Relaxed point defects in Co5Si2B (I4/mcm)

Each is one defect in a periodic cell, named by the atoms that it adds and removes. Nearby atoms may have rearranged, and its site needn't be the most stable one. Unless it was free, the lattice is the bulk crystal's, which may come from another functional.

Ca in place of one Si atom (B12CaCo60Si23, net moment 59.2 μB), relaxed in r2SCAN:
96
Lattice="0 -8.551 -4.3432 -8.551 0 -4.3432 0 0 -13.0297" pbc="T T T"
Co -6.793 -7.895 -19.529
Co -8.428 -4.155 -18.544
B -8.542 -8.546 -18.442
Co -4.264 -8.542 -18.444
Co -1.758 -8.021 -17.357
Si -5.736 -7.115 -17.366
Co -7.924 -6.778 -17.37
Co -3.744 -6.035 -17.356
Co -6.057 -4.9 -17.327
Si -7.092 -2.818 -17.342
B -8.543 -8.507 -16.315
B -4.296 -4.276 -16.274
Si -2.843 -7.12 -15.26
Co -6.79 -7.91 -15.202
Co -0.632 -6.859 -15.178
Co -4.912 -6.029 -15.169
Si -7.114 -5.704 -15.207
Co -2.583 -4.908 -15.178
Co -6.027 -3.636 -15.193
Co -3.618 -2.518 -15.186
Co -7.91 -1.752 -15.193
Si -5.704 -1.429 -15.183
B -8.534 -8.521 -14.086
Co -4.246 -8.522 -14.114
Co -8.55 -4.275 -14.121
B -4.269 -4.268 -14.098
Si -1.392 -5.669 -13.145
Si -7.083 -2.809 -13.058
Co -1.746 -7.889 -13.019
Si -5.683 -7.064 -13.017
Co -7.907 -6.747 -13.03
Co -3.612 -6.023 -13.019
Co -6.02 -4.882 -13.049
Co -2.501 -3.65 -13.027
Co -4.883 -2.507 -13.047
Co -0.623 -1.783 -12.985
Si -2.838 -1.461 -13.02
Co -6.782 -0.609 -13.047
B -8.534 -8.537 -11.993
B -4.23 -4.269 -11.972
Co -0.021 -4.298 -11.976
Co -4.248 -8.525 -11.937
Co -8.447 -4.181 -11.916
Co -4.326 -0.05 -11.931
B 0 -0.021 -11.931
Co -0.613 -6.778 -10.851
Co -4.877 -6.037 -10.875
Co -2.501 -4.89 -10.851
Co -5.915 -3.683 -10.93
Si -1.427 -2.84 -10.865
Co -3.633 -2.516 -10.858
Co -7.956 -1.642 -10.928
Co -6.792 -7.888 -10.849
Si -2.817 -7.094 -10.829
Si -7.097 -5.667 -10.779
Si -5.739 -1.466 -10.76
Co -1.752 -0.637 -10.826
B -4.244 -4.259 -9.743
Co -1.763 -7.879 -8.691
Si -5.707 -7.149 -8.694
Co -7.948 -6.811 -8.678
Co -3.6 -6.041 -8.691
Co -5.876 -5.012 -8.698
Co -2.469 -3.633 -8.687
Co -4.785 -2.427 -8.674
Co -0.604 -1.746 -8.706
Si -2.787 -1.408 -8.676
Co -6.704 -0.513 -8.673
Si -1.394 -5.672 -8.631
Ca -7.24 -2.971 -8.592
B -4.259 -4.259 -7.65
Si -7.117 -5.65 -6.652
Si -2.841 -7.118 -6.553
Co -0.624 -6.828 -6.536
Co -4.903 -6.066 -6.514
Co -2.555 -4.901 -6.536
Si -1.394 -2.821 -6.453
Co -3.613 -2.517 -6.506
Si -5.738 -1.464 -6.543
Co -1.76 -0.602 -6.532
Co -5.874 -3.701 -6.417
Co -7.975 -1.599 -6.419
B 0 -8.538 -5.373
Co -0.261 -4.522 -5.448
B -4.262 -4.277 -5.371
Co -4.292 -0.016 -5.445
Si -1.616 -5.893 -4.491
Co -0.734 -1.609 -4.356
Si -2.872 -1.432 -4.352
Co -2.537 -3.672 -4.334
Co -4.888 -2.512 -4.307
Co -6.787 -0.614 -4.307
Co -0.376 -4.648 -3.265
Co -4.286 -0.012 -3.255
Si -1.374 -2.842 -2.304
Co -1.789 -0.628 -2.171

Ca in place of one B atom (B11CaCo60Si24, net moment 59.3 μB), relaxed in r2SCAN:
96
Lattice="0 -8.551 -4.3432 -8.551 0 -4.3432 0 0 -13.0297" pbc="T T T"
Co -6.578 -7.929 -19.233
Co -8.429 -4.276 -18.457
B -8.544 -8.55 -18.136
Co -1.952 -7.92 -17.68
Co -3.649 -6.01 -17.374
Co -6.015 -4.897 -17.37
Si -5.661 -7.118 -17.292
Si -7.086 -2.774 -17.252
Co -7.868 -6.776 -17.235
Co -8.492 -4.266 -16.276
B -4.264 -4.283 -16.286
Ca -8.538 -0.002 -16.286
B -8.546 -8.539 -16.205
Si -2.767 -7.121 -15.337
Si -5.773 -1.46 -15.32
Co -6.764 -7.904 -15.16
Co -4.869 -6.042 -15.177
Co -2.538 -4.898 -15.199
Co -5.998 -3.667 -15.2
Co -3.65 -2.532 -15.203
Si -7.091 -5.698 -15.14
Co -0.629 -6.593 -14.89
Co -7.908 -1.96 -14.873
Co -4.263 -8.494 -14.109
B -4.261 -4.268 -14.113
Co -4.27 -0.119 -14.115
Co -0.617 -1.965 -13.337
Si -5.722 -7.076 -13.066
Co -7.932 -6.766 -13.069
Co -3.632 -6.01 -13.012
Co -6.013 -4.875 -13.033
Co -2.536 -3.659 -13.035
Co -4.891 -2.52 -13.021
Co -1.761 -7.868 -12.889
Si -1.416 -5.663 -12.944
Si -7.117 -2.866 -12.91
Si -2.76 -1.453 -12.919
Co -6.778 -0.666 -12.881
Co -4.281 -8.454 -11.942
B -4.271 -4.264 -11.939
Co -4.256 -0.042 -11.938
Co -6.791 -7.876 -11.007
Si -7.13 -5.672 -10.98
Si -1.424 -2.774 -11.009
Co -4.913 -6 -10.878
Co -3.648 -2.529 -10.854
Si -2.834 -7.065 -10.825
Co -0.63 -6.756 -10.82
Co -2.511 -4.859 -10.835
Co -6.026 -3.65 -10.841
Co -7.918 -1.771 -10.813
Si -5.702 -1.438 -10.806
Co -1.946 -0.642 -10.531
Co -4.281 -8.493 -9.78
B -0.002 -8.545 -9.771
B -4.28 -4.267 -9.771
Co -0.054 -4.265 -9.763
Co -7.904 -6.598 -9.014
Co -1.791 -7.917 -8.723
Co -3.688 -6.036 -8.707
Si -1.483 -5.713 -8.718
Co -6.018 -4.899 -8.688
Co -2.548 -3.634 -8.665
Si -7.109 -2.846 -8.736
Co -4.897 -2.521 -8.702
Co -6.776 -0.629 -8.73
Si -2.875 -1.417 -8.565
Si -5.774 -7.123 -8.533
Co -0.671 -1.757 -8.536
Co -8.506 -4.291 -7.605
B -4.283 -4.277 -7.603
Co -0.094 -4.266 -7.601
Co -0.68 -6.787 -6.653
Co -7.882 -1.769 -6.661
Si -2.885 -7.131 -6.596
Si -7.095 -5.787 -6.624
Si -5.681 -1.43 -6.634
Co -4.888 -6.01 -6.508
Co -2.537 -4.915 -6.531
Co -6.028 -3.656 -6.521
Si -1.472 -2.825 -6.477
Co -3.673 -2.534 -6.509
Co -1.78 -0.615 -6.473
B -8.55 -0.003 -5.749
B -4.279 -4.285 -5.429
Co -0.052 -4.281 -5.435
Co -6.585 -0.64 -4.671
Co -2.505 -3.678 -4.365
Co -0.643 -1.783 -4.383
Si -2.849 -1.456 -4.403
Co -4.88 -2.55 -4.342
Si -1.425 -5.78 -4.209
Co -4.281 -0.054 -3.267
B -0.008 -0.001 -3.338
Co -1.772 -0.679 -2.308
Si -1.429 -2.885 -2.249

Pd in place of one Co atom (B12Co59PdSi24, net moment 60.3 μB), relaxed in r2SCAN:
96
Lattice="0 -8.551 -4.3432 -8.551 0 -4.3432 0 0 -13.0297" pbc="T T T"
Co -6.782 -7.928 -19.52
Si -7.114 -5.695 -19.426
Co -4.279 -8.523 -18.442
Co -1.787 -7.924 -17.372
Co -7.923 -6.799 -17.351
Co -3.67 -6.018 -17.371
Co -6.036 -4.892 -17.36
Si -7.119 -2.829 -17.377
Si -5.718 -7.107 -17.348
Co -8.543 -4.271 -16.283
B -4.279 -4.268 -16.28
Co -6.79 -7.929 -15.2
Si -2.843 -7.112 -15.215
Co -4.9 -6.025 -15.197
Si -7.107 -5.717 -15.201
Co -2.526 -4.901 -15.197
Co -6.031 -3.646 -15.198
Co -3.653 -2.524 -15.197
Co -7.917 -1.769 -15.187
Si -5.704 -1.439 -15.178
Co -0.644 -6.797 -15.133
Co -8.534 -4.264 -14.12
B -4.272 -4.273 -14.113
Co -0.042 -4.251 -14.103
Si -5.709 -7.11 -13.052
Co -1.754 -7.923 -13.018
Co -7.915 -6.8 -13.05
Co -3.648 -6.025 -13.027
Si -1.442 -5.714 -13.009
Co -6.025 -4.896 -13.039
Co -2.517 -3.646 -13.03
Si -7.109 -2.834 -13.016
Co -4.899 -2.523 -13.023
Co -0.622 -1.724 -13.028
Si -2.836 -1.44 -13.043
Co -6.796 -0.625 -13.023
Co -4.27 -8.519 -11.958
B -4.269 -4.274 -11.942
Co -4.276 -0.019 -11.939
B -0.022 -0.048 -11.831
Si -7.11 -5.701 -10.973
Co -6.78 -7.933 -10.88
Co -0.626 -6.792 -10.857
Co -4.899 -6.035 -10.861
Co -2.514 -4.9 -10.857
Co -6.033 -3.653 -10.859
Si -1.437 -2.837 -10.858
Co -3.646 -2.527 -10.86
Co -7.925 -1.758 -10.857
Co -1.767 -0.629 -10.851
Si -2.837 -7.113 -10.844
Si -5.716 -1.447 -10.85
Co -8.54 -4.267 -9.777
B -4.257 -4.272 -9.788
Co -4.265 -0.012 -9.776
B -0.005 -0.005 -9.771
Co -1.752 -7.928 -8.697
Si -5.603 -7.119 -8.691
Pd -7.892 -6.759 -8.685
Co -3.613 -6.004 -8.687
Si -1.423 -5.714 -8.707
Co -5.923 -4.879 -8.688
Co -2.505 -3.641 -8.686
Si -7.094 -2.852 -8.694
Co -4.889 -2.5 -8.692
Co -0.624 -1.754 -8.682
Si -2.831 -1.434 -8.67
Co -6.8 -0.631 -8.692
Co -8.537 -4.26 -7.596
B -4.26 -4.271 -7.587
Co -0.033 -4.253 -7.607
B -0.001 -0.005 -7.589
Co -0.641 -6.801 -6.581
Si -2.844 -7.109 -6.513
Co -4.904 -6.029 -6.513
Co -2.519 -4.898 -6.516
Co -6.034 -3.649 -6.516
Si -1.444 -2.832 -6.494
Co -3.649 -2.523 -6.515
Co -7.92 -1.774 -6.527
Si -5.703 -1.441 -6.544
Co -1.753 -0.626 -6.516
B -4.28 -4.267 -5.433
Co -4.266 -0.037 -5.443
B 0 -0.006 -5.437
Si -1.486 -5.683 -4.341
Co -2.535 -3.64 -4.341
Co -4.908 -2.522 -4.344
Co -0.626 -1.757 -4.347
Si -2.842 -1.435 -4.338
Co -6.775 -0.628 -4.341
B -0.003 -0.006 -3.259
Co -4.269 -0.025 -3.24
Si -1.449 -2.834 -2.193
Co -1.765 -0.626 -2.173
B -0.02 -0.049 -1.197

Pd in place of one Si atom (B12Co60PdSi23, net moment 63.1 μB), relaxed in r2SCAN:
96
Lattice="0 -8.551 -4.3432 -8.551 0 -4.3432 0 0 -13.0297" pbc="T T T"
Co -6.8 -7.923 -19.546
B -8.547 -8.549 -18.45
Co -8.509 -4.234 -18.479
Co -1.771 -7.97 -17.368
Si -5.728 -7.117 -17.371
Co -7.926 -6.787 -17.38
Co -3.695 -6.046 -17.368
Co -6.036 -4.903 -17.372
Si -7.106 -2.83 -17.35
B -8.545 -8.531 -16.295
B -4.286 -4.276 -16.294
Co -6.794 -7.914 -15.205
Si -2.842 -7.117 -15.247
Co -0.631 -6.82 -15.2
Co -4.907 -6.024 -15.191
Si -7.113 -5.709 -15.199
Co -2.544 -4.907 -15.2
Co -6.034 -3.65 -15.203
Co -3.648 -2.524 -15.203
Co -7.925 -1.758 -15.203
Si -5.715 -1.44 -15.195
Co -4.246 -8.522 -14.118
B -4.274 -4.272 -14.107
Co -4.277 -0.002 -14.11
Si -1.422 -5.698 -13.072
Si -7.098 -2.822 -13.055
Co -1.744 -7.906 -13.032
Si -5.693 -7.081 -13.027
Co -7.915 -6.745 -13.026
Co -3.63 -6.019 -13.032
Co -6.018 -4.885 -13.027
Co -2.512 -3.65 -13.037
Co -4.894 -2.515 -13.039
Co -0.627 -1.76 -13.029
Si -2.842 -1.452 -13.028
Co -6.791 -0.619 -13.039
B -4.255 -4.27 -11.952
B -0.001 -0.011 -11.951
Co -4.24 -8.515 -11.942
Co -0.008 -4.284 -11.947
Co -8.498 -4.223 -11.922
Co -4.316 -0.04 -11.938
Co -6.796 -7.914 -10.854
Co -0.622 -6.782 -10.859
Co -4.885 -6.04 -10.877
Co -2.507 -4.897 -10.859
Co -5.992 -3.669 -10.886
Si -1.433 -2.837 -10.856
Co -3.639 -2.518 -10.862
Co -7.944 -1.716 -10.886
Si -2.83 -7.105 -10.805
Si -7.104 -5.703 -10.814
Si -5.728 -1.453 -10.766
Co -1.748 -0.631 -10.848
B -0.012 -8.503 -9.777
B -4.227 -4.287 -9.777
Co -0.002 -4.278 -9.769
Co -1.766 -7.895 -8.686
Si -5.711 -7.135 -8.691
Co -7.931 -6.799 -8.683
Co -3.62 -6.042 -8.686
Co -5.891 -4.966 -8.689
Co -2.47 -3.64 -8.683
Pd -7.171 -2.895 -8.69
Co -4.788 -2.515 -8.684
Co -0.61 -1.742 -8.684
Si -2.805 -1.418 -8.684
Co -6.79 -0.512 -8.684
Si -1.417 -5.693 -8.642
B -0.013 -8.514 -7.599
B -4.238 -4.288 -7.599
Si -7.113 -5.711 -6.559
Si -5.73 -1.454 -6.611
Si -2.843 -7.118 -6.525
Co -0.63 -6.809 -6.514
Co -4.9 -6.049 -6.504
Co -2.534 -4.906 -6.514
Co -6.004 -3.673 -6.488
Si -1.428 -2.828 -6.47
Co -3.639 -2.52 -6.511
Co -7.949 -1.729 -6.488
Co -1.765 -0.61 -6.533
Co -0.165 -4.44 -5.437
B -4.279 -4.276 -5.419
Co -4.314 -0.039 -5.44
Si -1.526 -5.801 -4.343
Co -2.523 -3.655 -4.339
Co -4.902 -2.525 -4.337
Co -0.69 -1.616 -4.346
Si -2.86 -1.436 -4.348
Co -6.8 -0.627 -4.337
Co -4.286 -0.01 -3.26
Co -0.164 -4.439 -3.25
Si -1.436 -2.837 -2.216
Co -1.774 -0.624 -2.161
B 0 -0.003 -1.076

Pd in place of one B atom (B11Co60PdSi24, net moment 62.9 μB), relaxed in r2SCAN:
96
Lattice="0 -8.551 -4.3432 -8.551 0 -4.3432 0 0 -13.0297" pbc="T T T"
Co -6.563 -7.908 -19.381
Co -8.49 -4.273 -18.457
B -8.547 -8.548 -18.369
Co -1.973 -7.908 -17.53
Co -3.667 -5.991 -17.373
Co -6.024 -4.902 -17.382
Si -5.691 -7.11 -17.331
Co -7.902 -6.796 -17.335
Si -7.072 -2.826 -17.301
B -8.546 -8.546 -16.29
Co -8.529 -4.304 -16.283
B -4.269 -4.277 -16.287
Pd -8.542 -0.003 -16.282
Si -2.826 -7.093 -15.271
Si -5.722 -1.474 -15.272
Co -6.783 -7.924 -15.19
Co -4.897 -6.042 -15.187
Si -7.104 -5.72 -15.171
Co -2.553 -4.879 -15.2
Co -5.996 -3.686 -15.199
Co -3.645 -2.523 -15.191
Co -0.639 -6.572 -15.04
Co -7.905 -1.992 -15.038
Co -4.289 -8.527 -14.11
B -4.279 -4.28 -14.109
Co -4.272 -0.057 -14.115
Co -0.639 -1.98 -13.188
Co -1.745 -7.905 -12.998
Si -5.726 -7.101 -13.035
Co -7.934 -6.797 -13.038
Co -3.651 -6.04 -13.023
Si -1.44 -5.696 -12.995
Co -6.035 -4.901 -13.024
Co -2.557 -3.682 -13.025
Si -7.118 -2.856 -12.974
Co -4.91 -2.533 -13.029
Si -2.826 -1.476 -12.964
Co -6.799 -0.646 -12.992
Co -4.275 -8.511 -11.942
B -4.285 -4.282 -11.941
Co -4.298 -0.022 -11.94
Co -6.805 -7.902 -10.895
Si -2.83 -7.096 -10.853
Co -4.907 -6.023 -10.861
Si -7.118 -5.692 -10.912
Co -6.044 -3.649 -10.855
Si -1.462 -2.836 -10.931
Co -3.679 -2.555 -10.853
Co -0.624 -6.782 -10.848
Co -2.524 -4.898 -10.844
Co -7.928 -1.749 -10.85
Si -5.72 -1.443 -10.83
Co -1.983 -0.652 -10.699
B -8.546 -8.548 -9.855
Co -4.259 -8.523 -9.776
B 0.001 -8.548 -9.771
B -4.273 -4.273 -9.771
Co -0.024 -4.289 -9.766
Co -7.897 -6.566 -8.847
Co -1.765 -7.924 -8.695
Co -3.65 -6.023 -8.7
Si -1.452 -5.717 -8.688
Co -5.994 -4.869 -8.69
Co -2.525 -3.64 -8.682
Si -7.105 -2.827 -8.713
Co -4.9 -2.503 -8.689
Co -0.644 -1.742 -8.651
Co -6.799 -0.619 -8.695
Si -5.712 -7.086 -8.613
Si -2.855 -1.429 -8.632
B 0 -8.55 -7.599
B -4.265 -4.262 -7.601
Co -0.036 -4.271 -7.6
Co -8.524 -4.248 -7.601
Si -7.072 -5.721 -6.578
Co -7.902 -1.748 -6.551
Si -5.692 -1.429 -6.566
Si -2.852 -7.108 -6.547
Co -0.643 -6.803 -6.547
Co -4.865 -5.991 -6.519
Co -2.508 -4.896 -6.521
Co -6.014 -3.636 -6.514
Si -1.446 -2.821 -6.506
Co -3.646 -2.512 -6.52
Co -1.748 -0.613 -6.506
B -4.266 -4.268 -5.436
Co -0.022 -4.26 -5.432
Co -6.558 -0.641 -4.505
Co -2.505 -3.649 -4.356
Co -0.623 -1.762 -4.353
Si -2.827 -1.443 -4.37
Si -1.453 -5.721 -4.269
Co -4.862 -2.548 -4.346
Co -4.244 -0.017 -3.26
Si -1.438 -2.855 -2.208
Co -1.749 -0.644 -2.206

Cr in place of one Co atom (B12Co59CrSi24, net moment 62.6 μB), relaxed in r2SCAN:
96
Lattice="0 -8.551 -4.3432 -8.551 0 -4.3432 0 0 -13.0297" pbc="T T T"
Co -6.799 -7.914 -19.507
Si -7.116 -5.698 -19.439
B -8.549 -8.545 -18.459
Co -4.322 -8.548 -18.456
Co -1.756 -7.925 -17.369
Co -3.677 -6.021 -17.372
Co -6.04 -4.888 -17.371
Si -7.104 -2.808 -17.36
Si -5.729 -7.107 -17.349
Co -7.938 -6.786 -17.343
B -8.545 -8.549 -16.29
Co -8.546 -4.275 -16.286
B -4.282 -4.269 -16.275
B -8.549 -0.024 -16.217
Si -5.714 -1.428 -15.251
Co -6.785 -7.928 -15.196
Si -2.831 -7.104 -15.219
Co -0.621 -6.785 -15.226
Co -4.9 -6.023 -15.194
Si -7.11 -5.719 -15.202
Co -2.532 -4.891 -15.187
Co -6.03 -3.645 -15.196
Co -3.65 -2.512 -15.193
Co -7.924 -1.765 -15.205
Co -4.243 -8.547 -14.114
B -4.276 -4.266 -14.107
Co -0.022 -4.212 -14.105
Si -5.72 -7.112 -13.052
Co -7.929 -6.798 -13.056
Si -7.112 -2.83 -13.054
Co -1.749 -7.92 -13.037
Co -3.651 -6.03 -13.027
Si -1.442 -5.703 -13.043
Co -6.03 -4.895 -13.026
Co -2.522 -3.641 -13.021
Co -4.905 -2.521 -13.022
Co -0.64 -1.744 -13.028
Si -2.846 -1.431 -13.05
Co -6.791 -0.627 -13.033
Co -4.316 -8.55 -11.944
B -4.273 -4.269 -11.941
Co -4.273 -0.006 -11.943
Si -7.112 -5.701 -10.956
Co -6.796 -7.921 -10.898
Si -2.839 -7.111 -10.889
Co -0.633 -6.795 -10.855
Co -4.898 -6.032 -10.859
Co -2.519 -4.902 -10.857
Co -3.645 -2.524 -10.855
Co -7.912 -1.741 -10.865
Co -6.025 -3.651 -10.848
Si -1.438 -2.839 -10.85
Si -5.702 -1.439 -10.845
Co -1.763 -0.629 -10.844
Co -8.549 -4.317 -9.776
B -4.27 -4.28 -9.763
Co 0 -4.29 -9.774
B -8.542 -0.005 -9.77
Co -1.731 -7.927 -8.681
Si -5.62 -7.145 -8.681
Cr -7.902 -6.778 -8.683
Co -3.619 -6.025 -8.69
Si -1.425 -5.709 -8.663
Co -5.996 -4.934 -8.69
Co -2.512 -3.642 -8.693
Si -7.109 -2.871 -8.678
Co -4.901 -2.506 -8.69
Co -0.623 -1.745 -8.677
Si -2.834 -1.434 -8.655
Co -6.799 -0.645 -8.686
B -4.274 -4.279 -7.619
Co -0.017 -4.213 -7.607
B -8.544 -0.001 -7.596
Si -2.831 -7.106 -6.468
Co -0.617 -6.785 -6.486
Co -4.901 -6.032 -6.518
Co -2.524 -4.892 -6.528
Co -6.023 -3.652 -6.528
Si -1.434 -2.827 -6.471
Co -3.649 -2.521 -6.524
Co -7.921 -1.757 -6.502
Si -5.715 -1.439 -6.478
Co -1.748 -0.618 -6.513
B -8.548 -0.024 -5.494
B -4.283 -4.271 -5.439
Co -4.22 -0.022 -5.436
Co -0.608 -1.778 -4.35
Si -2.811 -1.453 -4.355
Si -1.488 -5.703 -4.346
Co -2.536 -3.656 -4.343
Co -4.888 -2.531 -4.343
Co -6.822 -0.595 -4.341
Co -0.003 -4.328 -3.252
Co -4.191 -0.013 -3.252
Si -1.438 -2.835 -2.224
Co -1.759 -0.628 -2.183

Cr in place of one Si atom (B12Co60CrSi23, net moment 58.7 μB), relaxed in r2SCAN:
96
Lattice="0 -8.551 -4.3432 -8.551 0 -4.3432 0 0 -13.0297" pbc="T T T"
Co -6.799 -7.927 -19.548
B -8.549 -8.549 -18.451
Co -4.267 -8.542 -18.455
Co -8.54 -4.265 -18.462
Co -1.762 -7.93 -17.37
Si -5.716 -7.113 -17.371
Co -7.924 -6.791 -17.377
Co -3.654 -6.038 -17.37
Co -6.025 -4.901 -17.371
Si -7.112 -2.836 -17.376
B -4.275 -4.274 -16.296
B -8.55 0.001 -16.296
Co -6.795 -7.924 -15.194
Si -2.84 -7.116 -15.234
Co -0.629 -6.805 -15.201
Co -4.903 -6.027 -15.2
Si -7.111 -5.712 -15.202
Co -2.529 -4.904 -15.201
Co -6.029 -3.648 -15.202
Co -3.652 -2.524 -15.204
Co -7.924 -1.754 -15.202
Si -5.714 -1.439 -15.184
Co -4.252 -8.527 -14.115
Co -8.547 -4.271 -14.117
B -4.274 -4.274 -14.108
Co -1.75 -7.918 -13.033
Si -5.711 -7.105 -13.031
Co -7.923 -6.748 -13.027
Co -3.643 -6.025 -13.033
Si -1.436 -5.712 -13.044
Co -6.019 -4.893 -13.03
Co -2.515 -3.648 -13.034
Si -7.105 -2.83 -13.027
Co -4.897 -2.519 -13.027
Co -0.626 -1.749 -13.028
Si -2.838 -1.44 -13.027
Co -6.795 -0.622 -13.027
B 0 -8.542 -11.953
B -4.267 -4.276 -11.953
Co -4.242 -8.518 -11.943
Co -8.533 -4.257 -11.939
Co -0.004 -4.279 -11.944
Co -4.311 -0.036 -11.937
Co -6.795 -7.924 -10.863
Co -0.625 -6.794 -10.859
Co -4.895 -6.04 -10.874
Co -2.518 -4.901 -10.859
Co -6.034 -3.669 -10.857
Si -1.437 -2.836 -10.859
Co -3.648 -2.52 -10.851
Co -7.944 -1.758 -10.857
Co -1.751 -0.628 -10.857
Si -2.837 -7.112 -10.81
Si -7.111 -5.717 -10.843
Si -5.731 -1.455 -10.786
B -0.024 -8.519 -9.787
B -4.244 -4.299 -9.787
Co -1.774 -7.91 -8.686
Si -5.714 -7.126 -8.687
Co -7.924 -6.788 -8.685
Co -3.634 -6.049 -8.686
Si -1.432 -5.707 -8.673
Co -5.932 -4.928 -8.688
Co -2.472 -3.648 -8.684
Cr -7.101 -2.825 -8.687
Co -4.838 -2.6 -8.686
Co -0.618 -1.743 -8.687
Si -2.829 -1.435 -8.688
Co -6.875 -0.563 -8.686
B -0.024 -8.523 -7.586
B -4.248 -4.299 -7.586
Si -5.732 -1.456 -6.602
Si -2.837 -7.112 -6.529
Co -0.627 -6.803 -6.514
Co -4.897 -6.041 -6.501
Si -7.112 -5.721 -6.529
Co -2.528 -4.903 -6.514
Co -6.039 -3.67 -6.516
Si -1.442 -2.835 -6.5
Co -3.649 -2.52 -6.52
Co -7.946 -1.763 -6.516
Co -1.764 -0.62 -6.531
B -0.001 -8.547 -5.419
B -4.272 -4.276 -5.419
Co -0.033 -4.309 -5.433
Co -4.32 -0.044 -5.436
Si -1.451 -5.726 -4.342
Co -2.513 -3.649 -4.342
Co -4.904 -2.526 -4.347
Co -0.653 -1.657 -4.345
Si -2.85 -1.439 -4.343
Co -6.801 -0.629 -4.347
Co -0.032 -4.308 -3.253
Co -4.285 -0.01 -3.257
Si -1.446 -2.837 -2.186
Co -1.766 -0.622 -2.158

Cr in place of one B atom (B11Co60CrSi24, net moment 63.5 μB), relaxed in r2SCAN:
96
Lattice="0 -8.551 -4.3432 -8.551 0 -4.3432 0 0 -13.0297" pbc="T T T"
Co -6.678 -7.924 -19.438
Co -8.514 -4.272 -18.452
Co -1.928 -7.936 -17.6
Si -5.687 -7.12 -17.353
Co -3.649 -6.019 -17.375
Co -6.01 -4.907 -17.37
Si -7.083 -2.836 -17.357
Co -7.887 -6.793 -17.289
Cr -0.106 -8.445 -16.287
Co -8.508 -4.267 -16.276
B -4.267 -4.283 -16.287
Si -2.796 -7.115 -15.312
Co -6.783 -7.925 -15.188
Co -4.885 -6.043 -15.188
Si -7.099 -5.717 -15.168
Co -2.532 -4.902 -15.199
Co -6.017 -3.666 -15.201
Co -3.644 -2.541 -15.204
Si -5.715 -1.467 -15.217
Co -7.924 -1.847 -15.132
Co -0.615 -6.623 -14.974
Co -4.255 -8.518 -14.113
B -4.271 -4.282 -14.111
Co -4.279 -0.037 -14.122
B -0.004 -8.545 -14.037
Si -5.719 -7.101 -13.051
Co -0.627 -1.872 -13.136
Co -1.757 -7.902 -12.961
Co -7.925 -6.794 -13.043
Co -3.643 -6.026 -13.018
Si -1.428 -5.689 -12.952
Co -6.029 -4.896 -13.028
Co -2.532 -3.662 -13.031
Si -7.117 -2.846 -12.999
Co -4.905 -2.532 -13.031
Si -2.833 -1.461 -12.989
Co -6.791 -0.643 -12.991
Co -4.288 -8.509 -11.945
B -4.278 -4.28 -11.942
B -8.544 0.001 -11.936
Co -4.293 -0.036 -11.939
Co -6.792 -7.911 -10.899
Co -4.908 -6.024 -10.863
Si -7.119 -5.699 -10.926
Co -6.034 -3.651 -10.855
Si -1.448 -2.834 -10.911
Co -3.661 -2.541 -10.859
Si -2.836 -7.102 -10.846
Co -0.626 -6.786 -10.837
Co -2.522 -4.894 -10.844
Co -7.923 -1.758 -10.849
Si -5.713 -1.442 -10.817
Co -1.908 -0.644 -10.7
Co -4.283 -8.537 -9.777
B -4.277 -4.274 -9.772
Co -0.014 -4.268 -9.767
B -8.548 -0.003 -9.772
Co -7.907 -6.643 -8.844
Co -1.765 -7.925 -8.708
Co -3.657 -6.029 -8.7
Si -1.449 -5.715 -8.699
Co -6.01 -4.89 -8.685
Co -2.527 -3.643 -8.682
Si -7.109 -2.838 -8.727
Co -4.9 -2.517 -8.69
Co -6.793 -0.627 -8.696
Si -5.717 -7.103 -8.633
Co -0.64 -1.759 -8.645
Si -2.852 -1.432 -8.619
Co -8.515 -4.258 -7.605
B -4.271 -4.273 -7.602
Co -0.042 -4.263 -7.599
Si -2.862 -7.123 -6.592
Co -0.649 -6.794 -6.584
Si -7.09 -5.718 -6.556
Co -7.908 -1.76 -6.553
Co -4.889 -6.019 -6.513
Co -2.525 -4.908 -6.527
Co -6.019 -3.646 -6.514
Si -1.45 -2.832 -6.494
Co -3.655 -2.522 -6.517
Si -5.705 -1.434 -6.545
Co -1.757 -0.626 -6.501
B -0.006 -8.547 -5.507
B -4.269 -4.28 -5.433
Co -0.033 -4.296 -5.431
Co -2.508 -3.666 -4.356
Co -0.626 -1.768 -4.356
Si -2.834 -1.452 -4.376
Co -6.704 -0.627 -4.412
Co -4.885 -2.533 -4.344
Si -1.436 -5.755 -4.232
Co -4.283 -0.043 -3.269
B -0.001 -0.007 -3.265
Co -1.758 -0.664 -2.255
Si -1.431 -2.864 -2.192
